Relaxed surfaces of YNb4S8 (P63/mmc)

Miller indices refer to the conventional cell with roughly a = 6.7 Å, c = 13.6 Å. A slab's termination, or an adsorbate's site, needn't be the most stable one. Unless it was free, the lattice is the bulk crystal's, which may come from another functional.

A (0001) slab (16 Nb, 32 S and 4 Y atoms), relaxed in r2SCAN:
52
Lattice="6.7272 0 0 0 11.6518 0 0 0 29.0254" pbc="T T F"
Y 0 11.631 7.991
S 1.724 1.002 9.512
S 5.003 1.002 9.512
S 0 3.891 9.509
S 3.364 3.904 9.542
S 1.683 6.8 9.538
S 5.044 6.8 9.538
S 0 9.637 9.51
S 3.364 9.711 9.468
Nb 1.658 2.959 11.086
Nb 5.069 2.959 11.086
Nb 0 5.806 11.069
Nb 3.364 5.843 11.061
Nb 1.754 8.746 11.072
Nb 4.973 8.746 11.072
Nb 0 11.643 11.084
Nb 3.364 11.582 11.084
S 1.704 0.982 12.628
S 5.023 0.982 12.628
S 0 3.893 12.647
S 3.364 3.886 12.649
S 1.668 6.813 12.639
S 5.059 6.813 12.639
S 0 9.669 12.617
S 3.364 9.712 12.667
Y 3.364 5.849 14.533
Y 0 11.629 14.492
S 0 1.94 16.376
S 3.364 1.933 16.378
S 1.659 4.844 16.397
S 5.068 4.844 16.397
S 0 7.765 16.358
S 3.364 7.809 16.408
S 1.695 10.665 16.386
S 5.032 10.665 16.386
Nb 1.706 2.867 17.939
Nb 5.021 2.867 17.939
Nb 3.364 5.835 17.941
Nb 0 5.896 17.941
Nb 3.364 0.02 17.957
Nb 1.61 8.732 17.954
Nb 5.117 8.732 17.954
Nb 0 11.635 17.965
S 0 1.922 19.483
S 3.364 1.935 19.516
S 1.639 4.824 19.513
S 5.088 4.824 19.513
S 3.364 7.841 19.515
S 1.681 10.678 19.487
S 5.046 10.678 19.487
S 0 7.767 19.557
Y 3.364 5.847 21.035

A (0001) slab (8 Nb, 16 S and 2 Y atoms, net moment 0.5 μB), relaxed in r2SCAN with the first 13 atoms held:
26
Lattice="6.7272 0 0 -3.3636 5.8259 0 0 0 27.1813" pbc="T T F"
S 3.364 1.942 10.825
S 0 1.963 10.79
S -1.664 4.844 10.79
S 1.664 4.844 10.79
Y 0 0 12.669
S 1.7 0.981 14.548
S 5.027 0.981 14.548
S 0 3.884 14.513
S 3.364 3.863 14.548
Nb 0 0 16.1
Nb -1.621 2.948 16.1
Nb 1.621 2.948 16.1
Nb 0 5.756 16.1
S 3.364 1.942 7.653
S 0 1.955 7.713
S -1.67 4.848 7.713
S 1.67 4.848 7.713
Nb 0 0 9.209
Nb 3.364 0.066 9.224
Nb 1.739 2.88 9.224
Nb 4.988 2.88 9.224
S 1.716 0.991 17.666
S 5.011 0.991 17.666
S 3.364 3.844 17.666
S 0 3.884 17.715
Y 0 0 19.271
